Relaxed structures: Fm-3m Na2Se(111) on I-42d CuGaSe2(110)

7 cells of Na2Se(111) on 3 of CuGaSe2(110), with [1-21] along [1-10]; the film is strained by −0.7% and −4.1% in the plane and +1.7% along its normal. The learned potential PET-MAD placed the film on the substrate, for up to three pairs of terminations. DFT then relaxed up to 6 Å on each side of the interface, with the rest of the substrate held and the rest of the film rigid, and the same atoms of each slab alone.

The interface (36 Cu, 36 Ga, 70 Na and 107 Se atoms), relaxed in r2SCAN+rVV10:
249
Lattice="4.6083 6.4309 0 -15.7654 6.4309 0 0 0 56" pbc="T T F"
Se -3.401 2.473 6.773
Se -12.375 8.904 6.773
Se -5.584 8.904 6.773
Se -7.937 5.7 7.115
Se -1.146 5.7 7.115
Se -10.12 12.131 7.115
Cu -8.285 3.41 7.718
Cu -1.493 3.41 7.718
Ga -12.689 6.819 7.693
Ga -5.898 6.819 7.693
Ga 0.893 6.818 7.693
Cu -10.468 9.84 7.718
Cu -4.291 3.028 8.915
Cu -13.265 9.459 8.915
Cu -6.474 9.459 8.915
Se 0.098 2.422 9.127
Se -11.276 5.522 9.123
Se -4.485 5.522 9.123
Se 2.306 5.522 9.123
Ga -9.042 6.434 9.112
Ga -2.25 6.434 9.112
Ga 4.541 6.434 9.112
Se -8.877 8.853 9.127
Se -2.086 8.853 9.127
Se -3.354 2.401 11.059
Ga -7.858 3.226 11.083
Ga -1.067 3.226 11.083
Se -7.863 5.647 11.103
Se -1.071 5.647 11.103
Cu -12.377 6.423 11.068
Cu -5.586 6.423 11.068
Cu 1.205 6.423 11.068
Se -12.328 8.832 11.059
Se -5.537 8.832 11.059
Ga -10.041 9.657 11.083
Se -10.045 12.078 11.103
Se -11.239 5.639 13.046
Se -4.448 5.639 13.046
Se 2.343 5.639 13.046
Cu 0 0 13.061
Se 0.021 2.399 13.077
Ga -4.487 3.215 13.061
Ga 2.304 3.215 13.061
Cu -8.974 6.431 13.061
Cu -2.183 6.431 13.061
Se -8.953 8.83 13.077
Se -2.161 8.83 13.077
Ga -6.67 9.646 13.061
Cu -7.883 3.215 15.039
Cu -1.091 3.215 15.039
Se -7.861 5.615 15.024
Se -1.07 5.615 15.024
Ga -12.37 6.431 15.039
Ga -5.579 6.431 15.039
Ga 1.213 6.431 15.039
Cu -10.066 9.646 15.039
Se -10.044 12.045 15.024
Se -3.356 2.424 15.055
Se -12.331 8.855 15.055
Se -5.539 8.855 15.055
Ga 0 0 17.017
Se 0.039 2.424 17.002
Cu -4.487 3.215 17.017
Cu 2.304 3.215 17.017
Se -11.257 5.615 17.032
Se -4.466 5.615 17.032
Se 2.326 5.615 17.032
Ga -8.974 6.431 17.017
Ga -2.183 6.431 17.017
Se -8.935 8.855 17.002
Se -2.144 8.855 17.002
Cu -6.67 9.646 17.017
Se -3.374 2.399 18.98
Ga -7.883 3.215 18.995
Ga -1.091 3.215 18.995
Se -7.843 5.639 19.01
Se -1.052 5.639 19.01
Cu -12.37 6.431 18.995
Cu -5.579 6.431 18.995
Cu 1.213 6.431 18.995
Se -12.348 8.83 18.98
Se -5.557 8.83 18.98
Ga -10.066 9.646 18.995
Se -10.026 12.07 19.01
Cu 0 0 20.973
Se 0.021 2.399 20.988
Ga -4.487 3.215 20.973
Ga 2.304 3.215 20.973
Se -11.239 5.639 20.958
Se -4.448 5.639 20.958
Se 2.343 5.639 20.958
Cu -8.974 6.431 20.973
Cu -2.183 6.431 20.973
Se -8.953 8.83 20.988
Se -2.161 8.83 20.988
Ga -6.67 9.646 20.973
Se -7.861 5.615 22.936
Se -1.07 5.615 22.936
Se -10.044 12.045 22.936
Se -3.356 2.424 22.966
Cu -7.883 3.215 22.951
Cu -1.091 3.215 22.951
Ga -12.37 6.431 22.951
Ga -5.579 6.431 22.951
Ga 1.213 6.431 22.951
Se -12.331 8.855 22.966
Se -5.539 8.855 22.966
Cu -10.066 9.646 22.951
Ga -0.023 0.03 24.91
Se -0.011 2.451 24.945
Se -4.371 5.539 24.866
Se -11.254 5.63 24.933
Ga -8.974 6.434 24.891
Ga -2.123 6.433 24.943
Se -8.976 8.851 24.898
Se -2.072 8.853 24.861
Cu -6.738 9.675 24.887
Cu 2.281 3.208 24.987
Se 2.305 5.632 24.992
Cu -4.391 3.123 25.09
Se -5.476 8.752 26.684
Ga -7.829 3.241 26.816
Se -7.696 5.654 26.779
Cu -5.355 6.345 26.822
Ga -10.201 9.602 26.859
Se -9.977 12.021 26.857
Ga -1.17 3.232 26.975
Se -0.995 5.67 26.953
Cu -12.286 6.35 27
Se -12.432 8.765 27.01
Cu 1.354 6.487 27.06
Se -3.466 2.473 27.23
Ga -6.93 9.967 28.055
Cu -2.782 6.529 28.192
Cu 4.157 6.492 28.252
Cu -9.172 6.662 28.266
Se 0.007 2.303 28.852
Se -11.116 5.611 28.942
Se -2.355 8.827 28.869
Se -8.933 8.922 28.851
Se -4.833 5.886 29.046
Se 2.231 5.568 29.085
Ga -13.466 9.618 29.116
Ga -4.807 3.526 29.219
Na -10.99 11.497 31.03
Na -8.039 3.973 31.052
Na 1.034 7.153 31.154
Na -3.205 5.941 31.329
Na -7.249 8.496 31.411
Se -12.766 9.089 31.429
Na 0.042 3.034 31.492
Na -11.477 6.526 31.472
Se -4.734 3.344 31.701
Se -8.805 6.339 32.51
Se -4.56 8.212 32.544
Se -0.748 5.435 32.622
Se -8.471 10.945 32.564
Se -1.091 0.765 32.652
Na -6.099 5.965 33.292
Na -2.343 3.193 33.442
Na 1.969 5.017 33.388
Na -14.221 6.926 33.425
Na -1.833 7.944 33.355
Na -9.969 8.787 33.376
Na -5.764 10.591 33.524
Na -1.111 0.823 35.441
Na -0.733 5.435 35.418
Na -8.781 6.338 35.383
Na -4.571 8.177 35.388
Na -8.416 10.935 35.41
Na -4.952 3.591 35.642
Na -12.642 9.102 35.704
Se -2.274 3.261 36.45
Se 1.953 5.098 36.45
Se -6.12 6.017 36.45
Se -14.193 6.936 36.45
Se -1.893 7.854 36.45
Se -9.966 8.773 36.45
Se -5.739 10.61 36.45
Na 0.406 2.939 37.462
Na -7.668 3.857 37.462
Na -3.441 5.695 37.462
Na -11.514 6.613 37.462
Na 0.787 7.532 37.462
Na -7.287 8.451 37.462
Na -11.133 11.207 37.462
Na -2.261 3.277 39.39
Na 1.966 5.114 39.39
Na -6.107 6.033 39.39
Na -14.18 6.951 39.39
Na -1.88 7.87 39.39
Na -9.953 8.789 39.39
Na -5.726 10.626 39.39
Se 0.417 2.955 40.403
Se -7.656 3.873 40.403
Se -3.429 5.711 40.403
Se -11.502 6.63 40.403
Se 0.798 7.548 40.403
Se -7.275 8.467 40.403
Se -11.121 11.223 40.403
Na -1.131 0.795 41.415
Na -4.977 3.551 41.415
Na -0.749 5.388 41.415
Na -8.823 6.307 41.415
Na -4.596 8.145 41.415
Na -12.669 9.063 41.415
Na -8.442 10.901 41.415
Na 0.43 2.97 43.343
Na -7.643 3.889 43.343
Na -3.416 5.726 43.343
Na -11.489 6.645 43.343
Na 0.812 7.564 43.343
Na -7.262 8.483 43.343
Na -11.108 11.239 43.343
Se -1.119 0.811 44.356
Se -4.965 3.567 44.356
Se -0.738 5.405 44.356
Se -8.811 6.323 44.356
Se -4.584 8.161 44.356
Se -12.657 9.079 44.356
Se -8.43 10.917 44.356
Na -2.287 3.248 45.369
Na 1.94 5.085 45.369
Na -6.133 6.004 45.369
Na -14.206 6.923 45.369
Na -1.906 7.841 45.369
Na -9.979 8.76 45.369
Na -5.752 10.597 45.369
Na -1.11 0.814 47.278
Na -4.956 3.571 47.278
Na -0.729 5.408 47.278
Na -8.802 6.327 47.278
Na -4.575 8.164 47.278
Na -12.648 9.083 47.278
Na -8.421 10.92 47.278
Se -2.275 3.253 48.336
Se 1.952 5.091 48.336
Se -6.121 6.009 48.336
Se -14.194 6.928 48.336
Se -1.894 7.847 48.336
Se -9.967 8.765 48.336
Se -5.74 10.603 48.336
Na 0.403 2.933 49.271
Na -7.67 3.852 49.271
Na -3.443 5.689 49.271
Na -11.516 6.608 49.271
Na 0.785 7.526 49.271
Na -7.289 8.445 49.271
Na -11.135 11.201 49.271

The strained slab of Fm-3m Na2Se(111) alone (70 Na and 35 Se atoms), relaxed in r2SCAN+rVV10:
105
Lattice="4.6083 6.4309 0 -15.7654 6.4309 0 0 0 32" pbc="T T F"
Na 0.416 2.979 7.14
Na -7.66 3.898 7.137
Na -3.427 5.733 7.141
Na -11.502 6.653 7.139
Na 0.799 7.572 7.137
Na -7.274 8.494 7.139
Na -11.12 11.248 7.143
Se -1.129 0.817 8.072
Se -4.976 3.572 8.068
Se -0.749 5.41 8.073
Se -8.821 6.331 8.071
Se -4.595 8.167 8.07
Se -12.667 9.086 8.068
Se -8.439 10.924 8.075
Na -2.296 3.249 9.126
Na 1.931 5.09 9.127
Na -6.141 6.004 9.127
Na -14.215 6.926 9.124
Na -1.916 7.842 9.126
Na -9.986 8.764 9.127
Na -5.759 10.6 9.128
Na -1.115 0.838 11.027
Na -4.961 3.595 11.024
Na -0.734 5.431 11.027
Na -8.809 6.351 11.022
Na -4.582 8.19 11.025
Na -12.654 9.105 11.023
Na -8.428 10.944 11.028
Se -2.284 3.268 12.043
Se 1.943 5.106 12.043
Se -6.13 6.024 12.043
Se -14.203 6.943 12.043
Se -1.903 7.862 12.043
Se -9.976 8.78 12.043
Se -5.749 10.618 12.043
Na 0.395 2.946 13.054
Na -7.678 3.865 13.054
Na -3.451 5.702 13.054
Na -11.524 6.621 13.054
Na 0.777 7.539 13.054
Na -7.297 8.458 13.054
Na -11.143 11.214 13.054
Na -2.271 3.284 14.982
Na 1.956 5.121 14.982
Na -6.117 6.04 14.982
Na -14.19 6.959 14.982
Na -1.89 7.877 14.982
Na -9.963 8.796 14.982
Na -5.736 10.633 14.982
Se 0.407 2.962 15.995
Se -7.666 3.881 15.995
Se -3.439 5.718 15.995
Se -11.512 6.637 15.995
Se 0.788 7.556 15.995
Se -7.285 8.474 15.995
Se -11.131 11.23 15.995
Na -1.141 0.802 17.007
Na -4.987 3.558 17.007
Na -0.76 5.396 17.007
Na -8.833 6.314 17.007
Na -4.606 8.152 17.007
Na -12.679 9.071 17.007
Na -8.452 10.908 17.007
Na 0.42 2.978 18.936
Na -7.653 3.896 18.936
Na -3.426 5.734 18.936
Na -11.499 6.652 18.936
Na 0.801 7.571 18.936
Na -7.272 8.49 18.936
Na -11.118 11.246 18.936
Se -1.129 0.818 19.948
Se -4.975 3.575 19.948
Se -0.748 5.412 19.948
Se -8.821 6.331 19.948
Se -4.594 8.168 19.948
Se -12.667 9.087 19.948
Se -8.44 10.924 19.948
Na -2.297 3.255 20.961
Na 1.93 5.092 20.961
Na -6.143 6.011 20.961
Na -14.216 6.93 20.961
Na -1.916 7.848 20.961
Na -9.989 8.767 20.961
Na -5.762 10.605 20.961
Na -1.12 0.822 22.87
Na -4.966 3.578 22.87
Na -0.739 5.415 22.87
Na -8.812 6.334 22.87
Na -4.585 8.171 22.87
Na -12.658 9.09 22.87
Na -8.431 10.927 22.87
Se -2.285 3.26 23.929
Se 1.942 5.098 23.929
Se -6.131 6.017 23.929
Se -14.204 6.935 23.929
Se -1.904 7.854 23.929
Se -9.977 8.773 23.929
Se -5.75 10.61 23.929
Na 0.393 2.94 24.863
Na -7.68 3.859 24.863
Na -3.453 5.696 24.863
Na -11.526 6.615 24.863
Na 0.774 7.534 24.863
Na -7.299 8.452 24.863
Na -11.145 11.208 24.863
